Relaxed structures from a DFT study of F on O's site in a stack of monoclinic HfO2(001) between TaC(001) electrodes

They can include metastable forms and reference structures, such as a clean host or a free molecule. Learned potentials proposed many of the starting structures, and made any amorphous part.

A periodic cell (C65FHf60O119Ta65), relaxed in r2SCAN:
310
Lattice="11.465 0 0 0.1213 11.555 0 0.0955 0.932 28.1631" pbc="T T T"
Ta 11.37 0.483 0.034
C 10.89 2.714 0.011
C 3.845 3.557 -0.002
C 1.227 5.37 0.002
Ta 3.383 5.718 0.048
Ta 0.87 7.581 0.05
Ta 5.172 8.562 0.036
Ta 9.78 9.388 0.015
Ta 2.618 10.27 0
C 9.169 0.063 0.057
Ta 4.25 1.343 0.075
Ta 8.79 2.336 0.089
Ta 1.61 3.149 0.087
Ta 6.098 3.958 0.087
Ta 7.958 6.656 0.055
C 4.87 10.706 0.084
Ta 7.116 11.207 0.088
Ta 10.515 4.983 0.197
Ta 5.632 6.249 2.133
C 11.359 0.49 2.223
Ta 2.092 0.922 2.201
C 4.306 1.364 2.224
Ta 6.542 1.821 2.192
Ta 10.907 2.667 2.242
C 1.667 3.146 2.233
Ta 3.89 3.59 2.235
C 6.083 4.036 2.242
C 10.511 4.942 2.244
C 3.467 5.813 2.214
C 7.877 6.717 2.205
Ta 10.111 7.207 2.241
C 0.848 7.599 2.221
Ta 3.043 8.037 2.214
C 5.27 8.489 2.202
Ta 7.507 8.932 2.155
C 9.692 9.385 2.209
Ta 0.422 9.839 2.225
C 2.643 10.258 2.207
C 7.068 11.15 2.237
Ta 9.294 11.575 2.246
C 8.73 2.269 2.251
Ta 8.251 4.509 2.263
Ta 1.311 5.38 2.259
Ta 4.847 10.7 2.253
C 2.101 0.932 4.438
Ta 4.318 1.371 4.435
C 6.515 1.821 4.443
Ta 1.647 3.148 4.441
C 3.88 3.593 4.442
Ta 6.099 4.058 4.435
C 8.306 4.494 4.442
Ta 10.516 4.932 4.45
Ta 3.483 5.822 4.429
C 5.674 6.264 4.428
Ta 7.868 6.722 4.437
C 3.055 8.034 4.415
Ta 5.274 8.478 4.445
C 7.481 8.931 4.436
C 0.437 9.827 4.429
C 4.848 10.705 4.44
Ta 7.059 11.139 4.444
C 9.274 11.608 4.449
Ta 11.373 0.508 4.452
Ta 8.721 2.273 4.455
C 10.935 2.712 4.489
C 1.255 5.371 4.46
C 10.097 7.159 4.463
Ta 0.85 7.589 4.469
Ta 9.689 9.373 4.453
Ta 2.634 10.257 4.454
C 4.306 1.375 6.648
Ta 3.851 3.61 6.649
C 6.085 4.043 6.641
Ta 8.31 4.501 6.624
C 7.884 6.71 6.64
Ta 3.074 7.994 6.614
C 9.685 9.388 6.649
Ta 0.388 9.825 6.627
Ta 4.896 10.703 6.626
C 7.07 11.164 6.636
C 11.368 0.492 6.685
Ta 2.124 0.982 6.672
Ta 6.492 1.829 6.693
C 8.726 2.273 6.658
C 1.675 3.156 6.692
C 10.513 4.942 6.688
Ta 1.266 5.342 6.673
C 3.467 5.813 6.672
Ta 5.688 6.263 6.717
Ta 10.054 7.175 6.706
C 0.835 7.592 6.662
C 5.275 8.486 6.654
Ta 7.504 8.943 6.73
C 2.644 10.257 6.655
Ta 9.27 11.592 6.656
Ta 10.945 2.714 6.78
Ta 2.63 10.176 8.711
Ta 11.43 0.484 8.833
Ta 4.26 1.286 8.819
Ta 8.72 2.298 8.805
Ta 6.044 3.988 8.797
C 8.291 4.486 8.823
Ta 10.528 4.933 8.848
Ta 7.873 6.567 8.805
Ta 0.87 7.599 8.805
C 3.045 8.017 8.839
Ta 5.224 8.562 8.796
Ta 9.763 9.493 8.807
Ta 7.086 11.259 8.788
C 2.153 0.936 8.927
C 6.487 1.841 8.916
Ta 1.702 3.194 8.892
C 3.859 3.595 8.854
Ta 3.429 5.851 8.867
C 0.462 9.825 8.852
C 4.838 10.688 8.9
C 9.305 11.631 8.899
C 1.253 5.379 8.961
C 5.668 6.239 8.963
C 10.023 7.144 8.998
C 7.508 9.008 8.959
C 10.908 2.711 9.155
O 4.406 1.456 10.942
O 7.821 6.506 10.919
O 0.308 7.702 10.896
O 8.417 2.436 10.966
O 3.714 5.693 11.049
O 5.7 8.397 10.955
O 9.689 9.631 11.008
O 7.085 11.377 11.043
O 0.946 11.649 10.991
Hf 6.422 1.883 11.096
O 1.711 2.966 11.138
O 6.045 3.998 11.122
Hf 5.799 6.026 11.107
Hf 7.554 9.451 11.13
O 10.323 5.054 11.277
Hf 9.802 7.008 11.306
O 2.963 8.773 11.286
Hf 10.215 3.012 11.365
Hf 2.545 1.069 11.607
Hf 10.953 10.854 11.997
Hf 2.693 4.399 12.21
Hf 1.563 7.955 12.31
O 10.302 1.194 12.404
Hf 4.521 9.128 12.412
O 8.432 8.241 12.569
O 3.626 10.949 12.638
O 1.71 6.033 12.798
O 3.264 2.524 13.185
O 5.426 7.26 13.239
O 0.793 9.66 13.18
O 6.403 9.839 13.315
O 1.501 0.67 13.503
O 9.203 3.159 13.479
O 11.037 7.334 13.497
O 6.028 1.566 13.564
O 4.192 4.861 13.648
O 1.061 3.898 13.792
O 3.22 8.498 13.908
O 10.14 10.788 13.928
O 8.096 6.079 13.959
Hf 7.316 7.896 14.161
Hf 9.547 1.274 14.319
Hf 4.921 3.11 14.394
Hf 2.475 10.583 14.36
Hf 0.419 5.744 14.469
Hf 1.7 2.263 14.748
Hf 6.257 11.363 14.69
Hf 4.111 6.676 14.799
Hf 10.844 9.049 14.808
Hf 8.489 4.428 14.861
O 11.182 1.82 15.209
O 8.896 8.622 15.242
O 4.312 11.094 15.182
O 6.531 4.004 15.257
O 2.077 6.361 15.318
O 8.165 11.761 15.519
O 10.445 4.778 15.692
O 3.583 2.495 15.785
O 5.973 7.02 15.81
O 1.292 9.427 15.764
O 6.603 9.609 16.029
O 8.891 2.565 16.063
O 11.273 7.223 16.131
O 2.087 11.896 16.06
O 4.312 5.034 16.236
O 5.813 1.062 16.455
O 3.676 7.894 16.542
O 1.308 3.318 16.59
O 10.489 10.134 16.606
O 8.202 5.414 16.766
Hf 3.837 0.593 17.014
Hf 10.763 2.917 17.006
Hf 6.176 5.333 17.041
Hf 1.688 7.548 17.044
Hf 8.487 9.745 16.953
Hf 7.615 1.488 17.288
Hf 9.943 6.23 17.449
Hf 5.374 8.569 17.404
Hf 0.78 10.832 17.404
Hf 3.031 3.959 17.465
O 11.199 1.087 17.761
F 6.711 3.383 17.805
O 8.949 7.982 17.814
O 4.46 10.368 17.814
O 2.174 5.784 17.92
O 8.583 11.456 18.236
O 3.923 2.238 18.374
O 10.839 4.539 18.373
O 6.257 6.877 18.431
O 1.711 9.168 18.399
O 9.25 2.484 18.624
O 2.477 11.722 18.621
O 0.153 7.109 18.747
O 7.053 9.418 18.656
O 4.862 4.731 18.79
O 6.525 1.301 19.144
O 4.29 8.215 19.226
O 1.985 3.633 19.264
O 11.255 10.552 19.264
O 8.931 5.946 19.352
Hf 10.129 0.769 19.584
Hf 3.353 10.026 19.634
Hf 1.079 5.446 19.696
Hf 7.937 7.737 19.685
Hf 5.583 3.036 19.763
Hf 2.372 1.774 19.998
Hf 9.364 4.1 20.026
Hf 7.087 11.047 20.026
Hf 4.814 6.464 20.118
Hf 0.184 8.743 20.116
O 0.371 1.513 20.37
O 9.646 8.54 20.38
O 5.095 10.733 20.427
O 7.358 3.724 20.464
O 2.838 6.04 20.54
O 8.962 11.298 20.881
O 4.254 2.073 20.955
O 11.243 4.382 20.986
O 6.695 6.673 21.066
O 2.093 9.024 21.056
O 9.575 2.209 21.231
O 2.789 11.489 21.201
O 7.345 9.192 21.272
O 0.582 6.829 21.381
O 5.159 4.448 21.526
O 2.007 2.787 21.849
O 4.412 7.595 21.825
O 6.718 12.2 21.855
O 9.037 4.925 21.963
O 11.255 9.721 21.983
Hf 4.704 11.8 22.223
Hf 11.451 2.485 22.266
Hf 2.467 7.177 22.332
Hf 9.201 9.489 22.277
Hf 7.085 4.756 22.361
Hf 8.308 1.432 22.628
Hf 3.655 3.473 22.654
Hf 10.798 5.718 22.722
Hf 1.547 10.53 22.684
O 9.636 7.461 22.78
Hf 6.147 8.155 22.779
O 0.583 12.28 23.07
O 3.143 5.429 23.157
O 5.287 10.085 23.179
O 7.248 3.044 23.437
O 4.522 1.859 23.529
O 9.159 11.283 23.453
O 0.218 4.035 23.572
O 6.942 6.338 23.688
O 2.422 8.826 23.724
O 3.22 11.415 23.709
O 9.929 2.148 23.847
O 7.839 8.993 23.871
O 1.035 6.656 24.047
O 4.966 7.917 24.415
O 2.772 3.335 24.543
O 9.818 5.394 24.602
Hf 8.795 7.124 24.644
O 0.596 10.348 24.598
Hf 4.051 9.766 24.82
Hf 10.695 11.807 24.819
Hf 2.261 5.245 25.048
Hf 3.223 1.451 25.219
Hf 0.687 8.439 25.153
O 10.297 8.179 25.258
Hf 10.62 3.549 25.436
Hf 6.767 2.714 25.944
Hf 5.67 6.685 25.899
Hf 7.613 10.154 25.898
O 7.241 12.165 25.927
O 11.391 1.661 25.968
O 6.191 4.764 25.99
O 3.593 6.363 25.998
O 9.624 10.639 26.049
O 4.757 2.136 26.121
O 8.756 3.161 26.112
O 0.91 4.37 26.133
O 7.553 7.746 26.096
O 5.579 9.797 26.072
O 3.107 11.161 26.088
C 2.211 1.871 27.989
C 6.639 2.737 28.128
C 5.727 7.141 28.066
C 10.189 8.089 28.145
C 3.167 8.963 28.071
C 7.593 9.904 28.077
C 0.547 10.761 28.088
C 8.415 5.439 28.15

A periodic cell (C65FHf60O119Ta65), relaxed in HSE06:
310
Lattice="11.465 0 0 0.1213 11.555 0 0.0955 0.932 28.1631" pbc="T T T"
Ta 11.361 0.486 0.045
C 10.889 2.716 0.017
C 3.837 3.558 0.005
C 1.22 5.369 0.011
Ta 5.158 8.567 0.048
Ta 9.779 9.387 0.028
Ta 2.612 10.273 0.012
C 9.159 0.063 0.068
Ta 4.24 1.346 0.088
Ta 8.786 2.34 0.102
Ta 1.599 3.151 0.098
Ta 6.098 3.958 0.1
Ta 3.377 5.716 0.06
Ta 7.956 6.656 0.068
Ta 0.865 7.583 0.066
C 4.861 10.706 0.093
Ta 7.112 11.211 0.099
Ta 10.509 4.984 0.207
Ta 5.617 6.251 2.142
C 11.351 0.492 2.227
Ta 2.079 0.932 2.218
C 4.298 1.365 2.225
Ta 6.545 1.818 2.197
Ta 10.893 2.668 2.244
C 1.659 3.148 2.237
Ta 3.886 3.601 2.242
C 6.077 4.035 2.246
C 10.504 4.943 2.247
C 3.461 5.814 2.22
C 7.87 6.719 2.209
Ta 10.111 7.208 2.247
C 0.843 7.6 2.228
Ta 3.033 8.027 2.219
C 5.263 8.492 2.207
Ta 7.508 8.937 2.17
C 9.687 9.385 2.215
Ta 0.409 9.845 2.228
C 2.636 10.261 2.209
C 7.061 11.15 2.243
C 8.723 2.271 2.255
Ta 8.241 4.513 2.271
Ta 1.311 5.373 2.267
Ta 4.843 10.697 2.262
Ta 9.289 11.572 2.254
Ta 11.365 0.508 4.448
C 2.092 0.933 4.435
Ta 4.314 1.366 4.431
C 6.506 1.822 4.439
Ta 1.631 3.149 4.439
C 3.871 3.594 4.439
Ta 6.099 4.055 4.428
C 8.299 4.495 4.438
Ta 10.504 4.935 4.447
Ta 3.478 5.829 4.424
C 5.665 6.265 4.423
Ta 7.857 6.719 4.436
C 3.047 8.035 4.413
Ta 5.255 8.483 4.449
C 7.475 8.931 4.435
C 0.43 9.83 4.428
C 4.839 10.707 4.437
Ta 7.052 11.144 4.444
C 9.268 11.609 4.446
Ta 8.717 2.278 4.453
C 10.93 2.712 4.486
C 1.248 5.371 4.458
C 10.09 7.162 4.462
Ta 0.852 7.593 4.465
Ta 9.693 9.372 4.453
Ta 2.62 10.252 4.452
Ta 2.124 0.984 6.65
C 4.299 1.376 6.637
C 8.717 2.274 6.648
Ta 3.836 3.603 6.631
C 6.078 4.044 6.627
Ta 8.309 4.511 6.608
C 7.876 6.709 6.627
Ta 3.064 8 6.607
C 9.677 9.389 6.643
Ta 0.375 9.82 6.624
C 2.636 10.257 6.642
Ta 4.895 10.711 6.612
C 7.062 11.167 6.627
Ta 9.25 11.582 6.641
C 11.359 0.492 6.678
Ta 6.475 1.837 6.68
C 1.666 3.157 6.683
C 10.503 4.945 6.676
Ta 1.251 5.343 6.659
C 3.459 5.815 6.663
Ta 5.688 6.255 6.705
Ta 10.04 7.177 6.7
C 0.825 7.591 6.659
C 5.267 8.488 6.651
Ta 7.504 8.939 6.716
Ta 10.942 2.721 6.771
Ta 2.613 10.178 8.69
Ta 11.417 0.495 8.816
Ta 4.248 1.285 8.8
Ta 8.708 2.295 8.782
C 3.849 3.594 8.83
Ta 6.048 3.985 8.779
C 8.28 4.483 8.808
Ta 10.506 4.915 8.835
Ta 3.434 5.851 8.848
Ta 7.843 6.564 8.783
Ta 0.881 7.596 8.796
C 3.035 8.019 8.837
Ta 5.196 8.561 8.781
Ta 9.769 9.51 8.795
C 0.456 9.831 8.85
Ta 7.078 11.256 8.77
C 2.144 0.938 8.903
C 6.476 1.835 8.891
Ta 1.698 3.202 8.876
C 1.247 5.377 8.94
C 5.653 6.239 8.939
C 7.502 9.007 8.942
C 4.827 10.688 8.882
C 9.295 11.631 8.882
C 10.009 7.147 8.973
C 10.903 2.708 9.13
O 4.398 1.449 10.922
O 8.405 2.426 10.945
O 7.804 6.487 10.896
O 0.304 7.688 10.889
O 5.699 8.396 10.943
O 3.709 5.67 11.032
O 9.682 9.652 10.995
O 7.071 11.372 11.015
O 0.942 11.67 10.984
Hf 6.41 1.877 11.062
O 1.738 2.971 11.123
O 6.04 3.993 11.08
Hf 5.787 6.02 11.076
Hf 7.552 9.449 11.109
O 10.311 5.04 11.216
Hf 9.789 6.993 11.227
Hf 10.194 3.001 11.344
O 2.972 8.738 11.3
Hf 2.545 1.073 11.607
Hf 10.956 10.859 11.987
Hf 2.699 4.397 12.221
Hf 1.552 7.951 12.312
O 10.296 1.196 12.397
Hf 4.524 9.12 12.412
O 8.434 8.224 12.534
O 3.623 10.938 12.634
O 1.735 6.042 12.822
O 3.272 2.532 13.189
O 5.433 7.267 13.243
O 0.798 9.671 13.175
O 6.409 9.837 13.318
O 1.52 0.679 13.505
O 9.211 3.157 13.477
O 11.086 7.346 13.533
O 6.025 1.57 13.577
O 4.209 4.862 13.645
O 1.081 3.905 13.798
O 3.225 8.503 13.915
O 10.153 10.796 13.92
O 8.114 6.072 13.964
Hf 7.336 7.884 14.135
Hf 9.562 1.276 14.319
Hf 4.93 3.114 14.402
Hf 2.484 10.582 14.358
Hf 0.445 5.748 14.492
Hf 6.263 11.361 14.697
Hf 1.71 2.265 14.755
Hf 4.121 6.68 14.805
Hf 10.856 9.055 14.81
Hf 8.504 4.424 14.868
O 11.195 1.827 15.214
O 8.9 8.634 15.232
O 4.318 11.098 15.186
O 6.545 4.005 15.261
O 2.099 6.358 15.342
O 8.171 11.778 15.512
O 10.456 4.782 15.7
O 3.591 2.495 15.791
O 5.982 7.028 15.811
O 1.297 9.433 15.769
O 6.613 9.629 16.047
O 8.909 2.565 16.066
O 11.293 7.221 16.149
O 2.098 11.895 16.062
O 4.33 5.029 16.236
O 5.821 1.057 16.46
O 3.691 7.896 16.546
O 1.321 3.325 16.591
O 10.496 10.138 16.602
O 8.214 5.414 16.764
Hf 3.846 0.594 17.015
Hf 10.779 2.918 17.009
Hf 6.191 5.34 17.037
Hf 8.499 9.745 16.953
Hf 1.707 7.549 17.054
Hf 7.624 1.492 17.289
Hf 5.384 8.578 17.409
Hf 0.788 10.834 17.407
Hf 3.043 3.964 17.473
Hf 9.953 6.233 17.458
O 11.211 1.088 17.769
F 6.72 3.386 17.808
O 8.958 7.984 17.817
O 4.465 10.37 17.824
O 2.189 5.786 17.937
O 8.585 11.457 18.233
O 3.927 2.24 18.38
O 10.843 4.54 18.379
O 6.259 6.881 18.432
O 1.715 9.172 18.405
O 9.265 2.48 18.626
O 2.487 11.72 18.625
O 7.067 9.415 18.662
O 4.875 4.73 18.792
O 0.168 7.104 18.759
O 6.535 1.302 19.145
O 4.296 8.216 19.226
O 1.991 3.629 19.264
O 8.938 5.945 19.346
O 11.256 10.547 19.258
Hf 10.138 0.766 19.583
Hf 3.359 10.023 19.636
Hf 1.089 5.442 19.704
Hf 7.945 7.733 19.684
Hf 5.589 3.034 19.766
Hf 2.375 1.771 20.004
Hf 9.372 4.099 20.029
Hf 7.089 11.046 20.031
Hf 4.817 6.466 20.119
Hf 0.188 8.743 20.123
O 0.378 1.501 20.382
O 9.651 8.535 20.39
O 5.1 10.729 20.436
O 7.365 3.727 20.463
O 2.846 6.036 20.553
O 8.961 11.308 20.881
O 4.256 2.073 20.959
O 11.247 4.383 20.991
O 6.694 6.675 21.061
O 2.094 9.024 21.062
O 9.588 2.212 21.233
O 2.8 11.485 21.205
O 7.356 9.189 21.276
O 0.595 6.823 21.389
O 5.167 4.439 21.526
O 2.011 2.79 21.847
O 4.419 7.591 21.828
O 6.721 12.193 21.855
O 9.044 4.936 21.953
O 11.26 9.729 21.974
Hf 4.711 11.792 22.226
Hf 11.459 2.48 22.27
Hf 2.477 7.174 22.338
Hf 9.208 9.486 22.279
Hf 7.094 4.759 22.351
Hf 8.316 1.43 22.622
Hf 3.658 3.472 22.655
Hf 10.801 5.715 22.73
Hf 1.548 10.532 22.692
O 9.653 7.466 22.796
Hf 6.15 8.159 22.788
O 0.597 12.285 23.092
O 3.15 5.423 23.171
O 5.289 10.082 23.196
O 7.258 3.043 23.41
O 4.517 1.853 23.53
O 9.164 11.281 23.453
O 0.206 4.027 23.576
O 6.949 6.341 23.682
O 2.419 8.829 23.729
O 3.229 11.404 23.714
O 9.929 2.135 23.852
O 7.846 8.986 23.873
O 1.052 6.65 24.057
O 4.97 7.915 24.423
O 2.777 3.329 24.543
O 9.818 5.394 24.599
Hf 8.793 7.124 24.647
O 0.578 10.334 24.589
Hf 4.048 9.761 24.833
Hf 10.69 11.804 24.827
Hf 2.272 5.239 25.063
Hf 3.238 1.45 25.215
Hf 0.68 8.431 25.157
O 10.298 8.16 25.281
Hf 10.619 3.545 25.446
Hf 5.669 6.692 25.92
Hf 7.607 10.151 25.925
O 11.374 1.659 25.983
Hf 6.765 2.719 25.98
O 6.192 4.772 26.012
O 3.597 6.365 26.012
O 7.23 12.162 25.962
O 4.754 2.147 26.135
O 8.754 3.165 26.124
O 0.915 4.364 26.135
O 7.555 7.744 26.107
O 5.575 9.786 26.089
O 9.613 10.64 26.06
O 3.112 11.172 26.094
C 2.203 1.872 28.018
C 6.631 2.74 28.148
C 5.725 7.142 28.082
C 3.164 8.968 28.081
C 7.586 9.903 28.097
C 0.54 10.764 28.098
C 8.414 5.442 28.16
C 10.182 8.091 28.155
